Relaxed structures from a DFT study of these cases:
- bis(ethylcyclopentadienyl)ruthenium adsorbed on a full inhibitor layer of (diethylamino)trimethylsilane (bound by SiMe3(NEt2) + H* → SiC3H9* + C4H11N; 2.8 per nm²) on amorphous SiO2 with 4.1 OH per nm²
- the reaction O-[C3H9Si]* + Ru(EtCp)2 → O-Ru(EtCp)* + [C3H9Si]EtCp (Ru(EtCp)2 = bis(ethylcyclopentadienyl)ruthenium) at a full inhibitor layer of (diethylamino)trimethylsilane (bound by SiMe3(NEt2) + H* → SiC3H9* + C4H11N; 2.8 per nm²) on amorphous SiO2 with 4.1 OH per nm²
- the reaction O-H* + Ru(EtCp)2 → O-Ru(EtCp)* + EtCpH (Ru(EtCp)2 = bis(ethylcyclopentadienyl)ruthenium) at a full inhibitor layer of (diethylamino)trimethylsilane (bound by SiMe3(NEt2) + H* → SiC3H9* + C4H11N; 2.8 per nm²) on amorphous SiO2 with 4.1 OH per nm²
- bis(ethylcyclopentadienyl)ruthenium adsorbed on a full inhibitor layer of (diethylamino)trimethylsilane (bound by SiMe3(NEt2) + H* → SiC3H9* + C4H11N; 2.8 per nm²), less one molecule per cell, on amorphous SiO2 with 4.1 OH per nm²
- the reaction O-H* + Ru(EtCp)2 → O-Ru(EtCp)* + EtCpH (Ru(EtCp)2 = bis(ethylcyclopentadienyl)ruthenium) at a full inhibitor layer of (diethylamino)trimethylsilane (bound by SiMe3(NEt2) + H* → SiC3H9* + C4H11N; 2.8 per nm²), less one molecule per cell, on amorphous SiO2 with 4.1 OH per nm²
- the reaction O-[C3H9Si]* + Ru(EtCp)2 → O-Ru(EtCp)* + [C3H9Si]EtCp (Ru(EtCp)2 = bis(ethylcyclopentadienyl)ruthenium) at a full inhibitor layer of (diethylamino)trimethylsilane (bound by SiMe3(NEt2) + H* → SiC3H9* + C4H11N; 2.8 per nm²), less one molecule per cell, on amorphous SiO2 with 4.1 OH per nm²

They can include metastable forms and reference structures, such as a clean host or a free molecule. Learned potentials proposed many of the starting structures, and made any amorphous part.

A slab (C23H54O60RuSi32), relaxed in r2SCAN+rVV10 with the first 34 atoms held:
170
Lattice="12.0481 0 0 -0.1842 12.0409 0 0 0 30" pbc="T T F"
H 6.495 8.504 6
H 1.397 2.37 6.221
H 5.891 4.253 6.189
H 11.44 11.547 6.236
O 0.269 11.591 6.618
O 0.771 2.226 6.933
O 8.161 3.645 7.092
H 10.633 4.226 7.212
Si 6.606 3.958 7.436
Si 6.571 8.685 7.449
Si 0.771 0.764 7.654
O 7.192 10.182 7.744
H 2.94 4.14 7.884
Si 9.444 3.98 8.027
O 5.941 2.668 8.148
O 7.549 7.546 8.092
O 5.076 8.57 8.086
O 2.237 0.405 8.21
O 6.488 5.182 8.481
O 9.145 0.083 8.704
O 11.695 0.874 8.784
O 9.067 5.368 8.81
O 3.884 10.753 8.875
O 9.703 2.679 8.951
Si 7.654 6.183 8.968
Si 7.948 10.878 9.001
Si 3.326 0.06 9.346
Si 10.2 1.178 9.301
Si 4.285 9.267 9.312
O 8.806 9.659 9.647
O 2.968 8.441 9.835
O 6.863 11.426 10.101
O 5.329 9.28 10.562
O 2.308 11.819 10.685
Si 3.01 4.301 9.33
O 3.022 5.896 9.469
O 4.471 1.162 9.661
Si 5.357 2.516 9.659
O 4.374 3.743 9.989
O 1.795 3.607 10.151
O 7.287 6.451 10.516
Si 2.855 7.025 10.581
O 6.538 2.637 10.772
O 10.34 1.093 10.905
Si 9.219 9.472 11.206
O 1.415 6.796 11.291
O 10.709 9.991 11.472
O 11.74 3.272 11.569
O 4.138 7.043 11.59
O 9.049 3.18 11.738
Si 1.308 3.326 11.673
O 9.008 7.956 11.7
Si 7.121 11.469 11.719
Si 10.455 2.363 11.917
Si 7.667 7.08 11.943
Si 4.97 8.412 11.923
Si 7.609 2.458 11.97
Si 1.995 0.298 12.129
O 7.904 0.873 12.072
O 8.216 10.366 12.087
O 1.975 1.932 12.208
O 0.308 11.835 12.355
O 6.411 7.973 12.529
O 1.72 4.587 12.641
Si 1.191 6.131 12.762
Si 11.401 10.619 12.792
O 5.925 11.203 12.783
O 3.988 9.263 12.883
O 7.975 5.96 13.055
O 2.739 11.629 13.257
O 10.687 1.848 13.418
O 11.734 6.133 13.365
O 0.239 9.387 13.358
O 7.115 2.862 13.459
O 1.958 7.21 13.726
O 10.301 11.264 13.809
Si 3.353 10.298 13.96
Si 1.151 8.495 14.36
Si 5.935 11.316 14.428
Si 10.241 0.703 14.473
Si 8.341 6.196 14.626
H 4.389 3.555 14.71
O 9.7 7.082 14.704
O 6.119 0.841 14.806
O 8.705 1.102 14.849
Si 7.308 1.925 14.788
H 5.311 5.059 14.841
H 6.655 7.628 14.834
H 0.542 3.334 14.902
Si 11.228 6.589 14.868
O 2.276 9.518 14.897
O 4.518 10.754 14.959
H 1.761 2.064 15.107
O 7.11 10.502 15.154
C 4.734 4.325 15.407
O 8.721 4.839 15.407
O 7.112 6.96 15.357
O 0.114 7.82 15.403
C 1.094 2.75 15.639
H 8.062 4.175 15.701
O 11.14 0.741 15.792
H 3.85 4.827 15.805
O 11.368 5.392 15.94
H 10.552 4.876 16.029
O 7.106 2.884 16.074
H 1.719 3.444 16.207
H 9.318 8.68 16.395
H 9.946 10.329 16.432
Si 12.015 1.778 16.752
Si 5.718 3.564 16.788
H 3.16 6.919 16.824
Si 7.5 10.317 16.782
C 9.22 9.649 16.883
H 4.418 1.45 16.955
H 9.95 3.133 17.063
H 6.244 8.196 17.159
H 1.745 0.19 17.363
H 8.408 0.597 17.366
H 1.151 5.262 17.538
H 5.233 9.612 17.493
H 6.659 0.413 17.558
C 4.69 2.265 17.63
H 6.822 5.652 17.564
C 6.242 9.2 17.581
C 10.77 2.792 17.701
H 11.642 8.464 17.712
C 7.435 11.952 17.677
C 3.001 6.496 17.806
C 0.981 0.746 17.912
H 9.495 9.536 17.936
H 1.786 9.991 17.933
H 3.764 2.746 17.964
C 6.427 4.746 18.027
H 11.221 3.667 18.169
C 1.944 5.609 18.185
H 9.68 7.13 18.341
H 0.374 0.027 18.465
H 5.177 1.843 18.512
H 10.323 2.182 18.491
H 1.498 1.38 18.637
H 7.241 4.253 18.568
H 10.922 5.921 18.632
C 0.12 8.671 18.629
H 6.472 9.115 18.648
C 1.289 9.483 18.744
H 7.568 11.756 18.746
H 5.668 5.042 18.752
C 3.798 6.751 18.964
H 4.671 7.383 19.004
C 10.119 6.488 19.107
Ru 1.778 7.455 19.315
H 9.345 5.794 19.437
C 2.085 5.304 19.581
C 11.842 8.154 19.925
H 0.194 4.446 20.001
C 3.238 6.014 20.054
C 1.694 9.481 20.114
H 1.536 3.338 20.181
C 10.66 7.304 20.277
C 1.22 4.372 20.372
H 2.545 10.002 20.526
H 9.863 7.948 20.67
C 0.777 8.659 20.838
H 3.619 6 21.063
H 10.94 6.637 21.098
C 1.242 4.634 21.872
H 0.808 8.455 21.898
H 0.98 5.673 22.081
H 2.231 4.448 22.294
H 0.535 3.985 22.391

A slab (C23H54O60RuSi32), relaxed in r2SCAN+rVV10 with the first 34 atoms held:
170
Lattice="12.0481 0 0 -0.1842 12.0409 0 0 0 30" pbc="T T F"
H 6.495 8.504 6
H 1.397 2.37 6.221
H 5.891 4.253 6.189
H 11.44 11.547 6.236
O 0.269 11.591 6.618
O 0.771 2.226 6.933
O 8.161 3.645 7.092
H 10.633 4.226 7.212
Si 6.606 3.958 7.436
Si 6.571 8.685 7.449
Si 0.771 0.764 7.654
O 7.192 10.182 7.744
H 2.94 4.14 7.884
Si 9.444 3.98 8.027
O 5.941 2.668 8.148
O 7.549 7.546 8.092
O 5.076 8.57 8.086
O 2.237 0.405 8.21
O 6.488 5.182 8.481
O 9.145 0.083 8.704
O 11.695 0.874 8.784
O 9.067 5.368 8.81
O 3.884 10.753 8.875
O 9.703 2.679 8.951
Si 7.654 6.183 8.968
Si 7.948 10.878 9.001
Si 3.326 0.06 9.346
Si 10.2 1.178 9.301
Si 4.285 9.267 9.312
O 8.806 9.659 9.647
O 2.968 8.441 9.835
O 6.863 11.426 10.101
O 5.329 9.28 10.562
O 2.308 11.819 10.685
Si 3.015 4.303 9.327
O 3.044 5.899 9.453
O 4.472 1.16 9.661
Si 5.357 2.515 9.658
O 4.375 3.74 9.991
O 1.797 3.619 10.149
O 7.29 6.45 10.517
Si 2.863 7.02 10.569
O 6.54 2.636 10.765
O 10.337 1.097 10.906
Si 9.212 9.475 11.21
O 1.417 6.778 11.26
O 11.736 3.276 11.55
O 10.696 10.004 11.49
O 4.139 7.039 11.586
O 9.042 3.186 11.74
Si 1.304 3.327 11.667
O 9.006 7.958 11.704
Si 7.115 11.474 11.72
Si 10.451 2.374 11.912
Si 7.668 7.078 11.945
Si 4.971 8.408 11.921
Si 7.603 2.461 11.969
Si 1.992 0.295 12.128
O 7.902 0.877 12.072
O 8.203 10.365 12.09
O 1.969 1.93 12.198
O 0.306 11.834 12.362
O 6.41 7.967 12.53
O 1.709 4.584 12.643
Si 1.182 6.131 12.734
Si 11.382 10.635 12.812
O 5.916 11.216 12.783
O 3.989 9.259 12.879
O 7.977 5.956 13.057
O 11.719 6.149 13.318
O 2.733 11.622 13.257
O 10.691 1.877 13.419
O 7.088 2.871 13.45
O 0.194 9.396 13.402
O 1.944 7.217 13.693
O 10.294 11.306 13.826
Si 3.349 10.289 13.957
Si 1.133 8.484 14.358
Si 5.926 11.326 14.429
Si 10.223 0.749 14.482
Si 8.341 6.18 14.631
H 4.33 3.572 14.704
O 9.706 7.056 14.718
O 6.096 0.852 14.81
O 8.681 1.134 14.833
Si 7.278 1.944 14.785
H 5.279 5.06 14.819
Si 11.233 6.549 14.843
H 6.643 7.599 14.836
H 1.9 1.857 14.911
O 2.271 9.499 14.886
O 4.514 10.746 14.957
O 7.112 10.525 15.15
H 0.8 3.226 15.159
C 4.692 4.34 15.393
O 8.719 4.818 15.408
O 7.114 6.944 15.363
O 0.124 7.767 15.406
C 1.376 2.449 15.666
H 8.056 4.162 15.715
O 11.072 0.827 15.825
H 3.821 4.863 15.795
O 11.374 5.289 15.844
H 10.539 4.795 15.907
O 7.07 2.905 16.07
H 2.135 2.951 16.271
H 9.968 10.365 16.341
H 9.359 8.709 16.353
H 2.387 6.799 16.632
H 1.403 11.306 16.569
Si 0.293 1.383 16.734
Si 5.68 3.588 16.775
C 9.267 9.684 16.828
Si 7.541 10.342 16.767
H 4.375 1.479 16.975
H 6.307 8.21 17.18
H 8.453 0.622 17.352
C 1.036 11.948 17.374
H 6.942 5.593 17.529
H 5.287 9.631 17.475
H 6.705 0.434 17.555
C 4.688 2.28 17.648
H 0.945 4.775 17.636
C 2.503 6.371 17.615
C 6.296 9.222 17.584
C 7.483 11.974 17.666
H 11.02 3.189 17.789
H 10.39 6.847 17.788
H -0.074 9.03 17.869
H 9.576 9.588 17.872
H 2.086 0.224 17.963
C 6.344 4.81 17.999
H 0.396 11.345 18.021
C 11.584 2.325 18.145
H 3.789 2.755 18.055
C 1.742 5.288 18.15
H 5.233 1.841 18.486
H 5.514 5.295 18.517
H 4.174 7.571 18.489
C 3.449 6.781 18.603
H 10.897 1.686 18.706
H 6.959 4.302 18.746
H 6.512 9.159 18.655
H 7.623 11.776 18.734
H 0.295 2.691 18.84
H 9.313 4.915 18.822
C 10.23 6.875 18.869
C 0.069 8.677 18.879
H 9.301 7.439 19.025
H 11.005 4.92 19.347
C 10.059 5.46 19.402
Ru 1.437 7.066 19.379
C 2.221 5.034 19.473
C 11.371 7.618 19.49
H 1.732 9.961 19.654
C 3.279 5.956 19.764
C 1.031 9.159 19.818
H 1.86 4.271 20.148
H 9.733 5.46 20.444
H 5.562 7.49 20.458
C 11.886 7.452 20.816
H 4.845 5.175 20.967
C 4.103 5.984 21.013
C 0.888 8.398 21.018
C 4.821 7.307 21.239
H 4.109 8.136 21.225
H 11.531 6.741 21.546
H 3.457 5.754 21.865
H 1.456 8.529 21.926
H 5.341 7.313 22.197

A slab (C9H36O60Si32), relaxed in r2SCAN+rVV10 with the first 34 atoms held:
137
Lattice="12.0481 0 0 -0.1842 12.0409 0 0 0 27.5" pbc="T T F"
H 6.495 8.504 6
H 1.397 2.37 6.221
H 5.891 4.253 6.189
H 11.44 11.547 6.235
O 0.269 11.591 6.618
O 0.771 2.226 6.933
O 8.161 3.645 7.092
H 10.633 4.226 7.212
Si 6.606 3.958 7.436
Si 6.571 8.685 7.449
Si 0.771 0.764 7.654
O 7.192 10.182 7.743
H 2.94 4.14 7.884
Si 9.444 3.98 8.027
O 5.941 2.668 8.148
O 7.549 7.546 8.092
O 5.076 8.57 8.086
O 2.237 0.405 8.21
O 6.488 5.182 8.481
O 9.145 0.083 8.704
O 11.695 0.874 8.784
O 9.067 5.368 8.81
O 3.884 10.753 8.875
O 9.703 2.679 8.951
Si 7.654 6.183 8.968
Si 7.948 10.878 9
Si 3.326 0.06 9.347
Si 10.2 1.178 9.301
Si 4.285 9.267 9.312
O 8.806 9.659 9.647
O 2.968 8.441 9.835
O 6.863 11.426 10.101
O 5.329 9.28 10.562
O 2.308 11.819 10.685
Si 3.014 4.302 9.328
O 3.041 5.898 9.453
O 4.471 1.16 9.661
Si 5.356 2.515 9.656
O 4.374 3.74 9.992
O 1.796 3.616 10.148
O 7.29 6.452 10.516
Si 2.86 7.02 10.569
O 6.544 2.636 10.757
O 10.338 1.099 10.907
Si 9.212 9.478 11.211
O 1.413 6.776 11.26
O 10.693 10.013 11.501
O 11.738 3.275 11.557
O 4.138 7.038 11.584
O 9.042 3.186 11.745
Si 1.306 3.326 11.668
O 9.009 7.96 11.703
Si 7.114 11.475 11.719
Si 10.452 2.373 11.917
Si 7.671 7.078 11.943
Si 4.972 8.406 11.919
Si 7.602 2.463 11.964
Si 1.994 0.294 12.13
O 7.9 0.879 12.072
O 8.201 10.366 12.091
O 1.971 1.929 12.199
O 0.31 11.832 12.375
O 6.41 7.963 12.53
O 1.716 4.583 12.641
Si 1.185 6.131 12.737
Si 11.378 10.64 12.827
O 5.916 11.217 12.781
O 3.991 9.258 12.877
O 7.985 5.952 13.048
O 11.728 6.135 13.335
O 2.742 11.624 13.255
O 10.69 1.877 13.425
O 7.068 2.878 13.437
O 0.181 9.397 13.419
O 1.946 7.224 13.686
O 10.293 11.316 13.843
Si 3.353 10.288 13.955
Si 1.133 8.483 14.363
Si 5.928 11.327 14.427
Si 10.206 0.76 14.493
Si 8.352 6.161 14.623
H 4.221 3.536 14.675
O 9.714 7.038 14.719
O 6.083 0.854 14.804
O 8.662 1.155 14.828
Si 7.256 1.956 14.775
H 5.215 4.996 14.759
H 6.634 7.554 14.829
H 1.883 1.802 14.917
Si 11.244 6.542 14.861
O 2.271 9.506 14.882
O 4.52 10.741 14.955
H 0.778 3.172 15.141
O 7.123 10.537 15.146
C 4.611 4.303 15.35
O 8.724 4.791 15.389
O 7.117 6.911 15.359
O 0.135 7.762 15.416
C 1.358 2.406 15.661
H 8.046 4.162 15.714
H 3.754 4.86 15.739
O 11.02 0.85 15.858
H 10.568 4.784 15.934
O 11.39 5.297 15.879
O 7.023 2.923 16.056
H 2.116 2.923 16.253
H 9.285 8.632 16.322
H 9.972 10.254 16.404
H 1.371 11.3 16.537
Si 5.604 3.561 16.736
Si 0.267 1.368 16.751
C 9.227 9.586 16.842
Si 7.531 10.322 16.766
H 4.391 1.4 16.9
H 6.201 8.246 17.132
H 8.535 0.571 17.34
C 0.974 11.896 17.362
H 6.782 0.456 17.546
H 6.731 5.637 17.484
H 5.242 9.699 17.45
C 4.663 2.203 17.589
C 6.232 9.249 17.557
C 7.54 11.958 17.661
H 11.103 3.243 17.822
H 9.505 9.422 17.887
H 0.309 11.253 17.944
H 2.001 0.13 18.003
H 3.738 2.612 18.008
C 6.183 4.825 17.963
C 11.631 2.354 18.172
H 5.231 1.774 18.417
H 5.327 5.268 18.48
H 6.437 9.15 18.627
H 6.825 4.366 18.719
H 7.672 11.762 18.73
H 10.934 1.753 18.76
H 0.379 2.692 18.841

A slab (C9H36O60Si32), relaxed in r2SCAN+rVV10 with the first 34 atoms held:
137
Lattice="12.0481 0 0 -0.1842 12.0409 0 0 0 27.5" pbc="T T F"
H 6.495 8.504 6
H 1.397 2.37 6.221
H 5.891 4.253 6.189
H 11.44 11.547 6.235
O 0.269 11.591 6.618
O 0.771 2.226 6.933
O 8.161 3.645 7.092
H 10.633 4.226 7.212
Si 6.606 3.958 7.436
Si 6.571 8.685 7.449
Si 0.771 0.764 7.654
O 7.192 10.182 7.743
H 2.94 4.14 7.884
Si 9.444 3.98 8.027
O 5.941 2.668 8.148
O 7.549 7.546 8.092
O 5.076 8.57 8.086
O 2.237 0.405 8.21
O 6.488 5.182 8.481
O 9.145 0.083 8.704
O 11.695 0.874 8.784
O 9.067 5.368 8.81
O 3.884 10.753 8.875
O 9.703 2.679 8.951
Si 7.654 6.183 8.968
Si 7.948 10.878 9
Si 3.326 0.06 9.347
Si 10.2 1.178 9.301
Si 4.285 9.267 9.312
O 8.806 9.659 9.647
O 2.968 8.441 9.835
O 6.863 11.426 10.101
O 5.329 9.28 10.562
O 2.308 11.819 10.685
Si 3.013 4.302 9.33
O 3.031 5.898 9.463
O 4.471 1.162 9.661
Si 5.357 2.515 9.658
O 4.376 3.742 9.99
O 1.799 3.612 10.153
O 7.289 6.451 10.516
Si 2.856 7.023 10.578
O 6.542 2.634 10.765
O 10.34 1.097 10.906
Si 9.219 9.474 11.206
O 1.414 6.784 11.28
O 10.706 9.999 11.476
O 11.742 3.276 11.564
O 4.138 7.042 11.589
O 9.048 3.183 11.739
Si 1.31 3.328 11.675
O 9.01 7.958 11.701
Si 7.121 11.471 11.718
Si 10.456 2.369 11.916
Si 7.671 7.078 11.943
Si 4.972 8.41 11.922
Si 7.608 2.459 11.966
Si 1.997 0.298 12.131
O 7.904 0.875 12.076
O 8.214 10.366 12.086
O 1.974 1.933 12.21
O 0.311 11.835 12.365
O 6.412 7.966 12.53
O 1.72 4.586 12.647
Si 1.19 6.133 12.757
Si 11.389 10.629 12.801
O 5.926 11.204 12.781
O 3.993 9.262 12.882
O 7.985 5.954 13.049
O 2.747 11.632 13.255
O 10.691 1.863 13.42
O 7.099 2.873 13.448
O 11.737 6.129 13.368
O 0.209 9.393 13.383
O 1.953 7.224 13.708
O 10.284 11.288 13.805
Si 3.356 10.298 13.958
Si 1.143 8.498 14.362
Si 5.94 11.317 14.426
Si 10.227 0.725 14.474
H 4.271 3.503 14.604
Si 8.352 6.172 14.623
H 5.239 4.979 14.711
O 9.71 7.056 14.714
O 6.114 0.845 14.798
Si 7.288 1.944 14.781
H 6.631 7.56 14.817
O 8.696 1.144 14.854
Si 11.242 6.573 14.88
O 2.272 9.524 14.888
H 0.637 3.241 15.023
O 4.526 10.75 14.957
O 7.127 10.52 15.151
H 1.891 2.013 15.269
C 4.635 4.274 15.288
O 8.727 4.808 15.398
O 7.113 6.922 15.354
O 0.126 7.806 15.414
H 8.048 4.175 15.713
H 3.762 4.816 15.662
O 11.11 0.75 15.801
C 1.173 2.662 15.778
O 11.392 5.37 15.943
H 10.585 4.84 16.02
O 7.043 2.909 16.061
H 9.289 8.633 16.339
H 1.733 3.375 16.386
H 9.967 10.258 16.429
Si 5.601 3.542 16.699
H 4.408 1.368 16.846
Si 0.002 1.659 16.819
Si 7.522 10.308 16.775
C 9.223 9.585 16.862
H 6.194 8.23 17.125
H 10.093 3.127 17.218
H 1.417 11.875 17.287
H 8.499 0.567 17.354
C 4.629 2.191 17.529
H 6.701 5.626 17.461
H 5.234 9.679 17.466
H 6.747 0.433 17.555
C 6.225 9.228 17.561
C 7.509 11.945 17.672
C 10.891 2.708 17.837
C 0.93 0.454 17.888
H 3.674 2.602 17.87
C 6.15 4.812 17.934
H 9.496 9.419 17.908
H 11.405 3.538 18.325
H 5.144 1.79 18.403
H 5.285 5.251 18.437
H 0.058 11.829 18.414
H 1.537 0.969 18.637
H 10.407 2.104 18.61
H 6.439 9.119 18.629
H 6.786 4.359 18.698
H 7.641 11.75 18.741

A slab (C9H36O60Si32), relaxed in r2SCAN+rVV10 with the first 34 atoms held:
137
Lattice="12.0481 0 0 -0.1842 12.0409 0 0 0 27.5" pbc="T T F"
H 6.495 8.504 6
H 1.397 2.37 6.221
H 5.891 4.253 6.189
H 11.44 11.547 6.235
O 0.269 11.591 6.618
O 0.771 2.226 6.933
O 8.161 3.645 7.092
H 10.633 4.226 7.212
Si 6.606 3.958 7.436
Si 6.571 8.685 7.449
Si 0.771 0.764 7.654
O 7.192 10.182 7.743
H 2.94 4.14 7.884
Si 9.444 3.98 8.027
O 5.941 2.668 8.148
O 7.549 7.546 8.092
O 5.076 8.57 8.086
O 2.237 0.405 8.21
O 6.488 5.182 8.481
O 9.145 0.083 8.704
O 11.695 0.874 8.784
O 9.067 5.368 8.81
O 3.884 10.753 8.875
O 9.703 2.679 8.951
Si 7.654 6.183 8.968
Si 7.948 10.878 9
Si 3.326 0.06 9.347
Si 10.2 1.178 9.301
Si 4.285 9.267 9.312
O 8.806 9.659 9.647
O 2.968 8.441 9.835
O 6.863 11.426 10.101
O 5.329 9.28 10.562
O 2.308 11.819 10.685
Si 3.013 4.302 9.327
O 3.04 5.898 9.452
O 4.472 1.161 9.661
Si 5.356 2.516 9.656
O 4.373 3.74 9.99
O 1.795 3.616 10.149
O 7.289 6.453 10.516
Si 2.86 7.019 10.569
O 6.542 2.639 10.758
O 10.337 1.099 10.907
Si 9.212 9.479 11.212
O 1.414 6.775 11.26
O 10.693 10.013 11.501
O 11.738 3.275 11.556
O 4.139 7.038 11.584
O 9.041 3.186 11.745
Si 1.306 3.326 11.669
O 9.007 7.962 11.704
Si 7.114 11.476 11.719
Si 10.451 2.373 11.916
Si 7.671 7.079 11.943
Si 4.971 8.406 11.919
Si 7.6 2.464 11.965
Si 1.994 0.294 12.13
O 7.898 0.88 12.071
O 8.204 10.369 12.091
O 1.97 1.929 12.201
O 0.31 11.831 12.372
O 6.41 7.963 12.531
O 1.717 4.582 12.642
Si 1.185 6.129 12.737
Si 11.38 10.639 12.827
O 5.916 11.215 12.782
O 3.99 9.258 12.877
O 7.985 5.951 13.046
O 11.727 6.135 13.333
O 2.741 11.623 13.256
O 10.69 1.877 13.424
O 7.07 2.876 13.44
O 0.184 9.395 13.416
O 1.946 7.222 13.686
O 10.3 11.315 13.848
Si 3.353 10.287 13.955
Si 1.134 8.481 14.363
Si 5.928 11.324 14.427
Si 10.21 0.761 14.493
Si 8.352 6.158 14.621
H 4.249 3.519 14.671
O 9.713 7.036 14.718
O 6.085 0.852 14.804
O 8.664 1.149 14.826
Si 7.259 1.951 14.776
H 5.201 5.004 14.785
H 6.632 7.548 14.823
H 1.888 1.797 14.936
Si 11.244 6.54 14.86
O 2.27 9.505 14.882
O 4.519 10.739 14.956
O 7.122 10.533 15.147
H 0.815 3.188 15.181
C 4.612 4.287 15.36
O 8.726 4.788 15.385
O 7.116 6.908 15.357
O 0.134 7.761 15.415
C 1.376 2.4 15.689
H 8.048 4.16 15.712
H 3.738 4.814 15.75
O 11.023 0.862 15.857
H 10.571 4.777 15.925
O 11.391 5.294 15.875
O 7.029 2.916 16.059
H 2.144 2.889 16.292
H 9.265 8.593 16.365
H 9.964 10.21 16.355
H 1.327 11.278 16.553
Si 5.614 3.554 16.744
Si 0.265 1.369 16.763
C 9.224 9.57 16.841
Si 7.531 10.316 16.766
H 4.409 1.388 16.939
H 6.168 8.258 17.108
H 8.562 0.552 17.349
C 0.957 11.889 17.38
H 6.805 0.465 17.532
H 6.736 5.641 17.47
H 5.244 9.719 17.49
C 4.681 2.201 17.616
C 6.228 9.248 17.56
C 7.552 11.952 17.662
H 11.143 3.274 17.834
H 9.523 9.453 17.887
H 2 0.116 18.001
H 3.757 2.613 18.032
C 6.201 4.826 17.96
H 0.291 11.265 17.981
C 11.625 2.358 18.181
H 5.253 1.786 18.447
H 5.35 5.263 18.488
H 6.457 9.115 18.621
H 10.888 1.776 18.741
H 6.86 4.376 18.706
H 7.667 11.758 18.732
H 0.368 2.65 18.876

A slab (C23H54O60RuSi32), relaxed in r2SCAN+rVV10 with the first 34 atoms held:
170
Lattice="12.0481 0 0 -0.1842 12.0409 0 0 0 30" pbc="T T F"
H 6.495 8.504 6
H 1.397 2.37 6.221
H 5.891 4.253 6.189
H 11.44 11.547 6.235
O 0.269 11.591 6.618
O 0.771 2.226 6.933
O 8.161 3.645 7.092
H 10.633 4.226 7.212
Si 6.606 3.958 7.436
Si 6.571 8.685 7.449
Si 0.771 0.764 7.654
O 7.192 10.182 7.744
H 2.94 4.14 7.884
Si 9.444 3.98 8.027
O 5.941 2.668 8.148
O 7.549 7.546 8.092
O 5.076 8.57 8.086
O 2.237 0.405 8.21
O 6.488 5.182 8.481
O 9.145 0.083 8.704
O 11.695 0.874 8.784
O 9.067 5.368 8.81
O 3.884 10.753 8.875
O 9.703 2.679 8.951
Si 7.654 6.183 8.968
Si 7.948 10.878 9.001
Si 3.326 0.06 9.346
Si 10.2 1.178 9.301
Si 4.285 9.267 9.312
O 8.806 9.659 9.647
O 2.968 8.441 9.835
O 6.863 11.426 10.101
O 5.329 9.28 10.562
O 2.308 11.819 10.685
Si 3.003 4.305 9.333
O 2.989 5.899 9.48
O 4.469 1.166 9.665
Si 5.356 2.522 9.659
O 4.374 3.751 9.985
O 1.795 3.603 10.158
O 7.299 6.463 10.513
Si 2.835 7.028 10.597
O 6.545 2.649 10.765
O 10.344 1.101 10.909
Si 9.218 9.495 11.211
O 1.405 6.786 11.333
O 10.691 10.058 11.485
O 11.761 3.257 11.6
O 4.137 7.036 11.585
Si 1.33 3.326 11.688
O 9.028 7.977 11.699
Si 7.114 11.478 11.714
O 9.061 3.177 11.76
Si 10.467 2.358 11.941
Si 7.697 7.084 11.938
Si 4.983 8.396 11.916
Si 7.612 2.467 11.967
Si 2.01 0.308 12.123
O 7.898 0.881 12.067
O 8.206 10.376 12.097
O 2.019 1.939 12.215
O 0.312 11.886 12.366
O 6.426 7.961 12.523
O 1.755 4.578 12.66
Si 1.188 6.112 12.812
Si 11.414 10.659 12.8
O 5.902 11.216 12.759
O 4.011 9.24 12.89
O 8.029 5.957 13.026
O 2.761 11.608 13.223
O 0.284 9.422 13.294
O 10.696 1.841 13.447
O 7.092 2.868 13.449
O 11.785 6.044 13.514
O 1.963 7.219 13.745
Si 3.361 10.283 13.944
O 10.365 11.289 13.888
Si 1.138 8.517 14.335
H 4.493 2.843 14.435
Si 5.918 11.321 14.4
Si 10.214 0.734 14.52
H 4.879 4.562 14.558
Si 8.388 6.142 14.61
H 6.689 7.57 14.738
H 1.778 0.786 14.836
O 6.093 0.84 14.789
O 8.661 1.1 14.825
Si 7.278 1.933 14.776
O 9.752 6.997 14.76
O 2.28 9.524 14.884
Si 11.291 6.539 15.04
O 4.513 10.754 14.953
C 4.484 3.702 15.108
O 7.101 10.505 15.109
H 1.351 2.421 15.329
H 3.444 3.904 15.347
O 7.145 6.939 15.307
O 8.674 4.755 15.35
O 0.084 7.93 15.389
C 1.636 1.433 15.701
H 7.974 4.172 15.689
H 2.058 5.503 15.707
O 10.947 0.853 15.94
O 7.014 2.861 16.082
H 2.608 1.509 16.191
O 11.501 5.499 16.201
H 9.866 10.172 16.313
H 9.207 8.542 16.372
H 0.212 10.297 16.424
Si 5.497 3.377 16.635
Si 7.462 10.271 16.728
Si 0.31 0.729 16.79
C 2.183 5.53 16.777
C 9.143 9.53 16.82
H 6.041 8.246 17.025
H 6.358 5.66 17.11
H 2.48 7.715 17.135
H 4.646 1.098 17.199
H 9.563 6.399 17.16
C 0.44 10.989 17.234
H 8.579 0.448 17.355
H 1.956 3.385 17.352
H 5.156 9.729 17.425
H 6.822 0.458 17.529
C 2.363 6.719 17.533
C 6.123 9.224 17.499
H 1.488 10.839 17.509
C 2.084 4.41 17.646
C 4.798 2.04 17.731
H 9.971 3.333 17.651
C 5.796 4.9 17.656
C 7.532 11.891 17.652
H 4.836 5.341 17.938
H 9.434 9.463 17.87
H 8.499 4.177 17.96
H 3.841 2.359 18.149
Ru 0.436 5.808 18.06
H 11.87 10.7 18.088
H 11.991 2.731 18.247
C 9.763 6.46 18.225
H 11.099 8.323 18.339
C 0.12 1.663 18.387
C 9.434 3.878 18.436
H 5.472 1.854 18.572
H 6.332 4.657 18.577
C 10.968 7.284 18.6
H 6.341 9.066 18.56
H 8.831 6.798 18.714
H 7.629 11.665 18.72
C 10.177 5.123 18.78
C 2.382 6.345 18.917
H 11.336 1.242 18.956
H 1.024 1.544 18.993
C 2.179 4.923 18.979
H 3.045 9.1 18.992
H 8.595 2.086 19.311
H 1.382 8.871 19.516
C 9.137 2.977 19.631
C 11.572 6.684 19.74
C 11.115 5.317 19.788
C 2.424 8.717 19.802
H 2.148 4.338 19.888
H 10.049 2.652 20.133
C 2.72 7.245 20.062
H 3.791 7.124 20.264
H 8.525 3.505 20.366
H 11.454 4.571 20.494
H 0.144 7.159 20.484
H 2.631 9.317 20.689
H 2.21 6.896 20.965
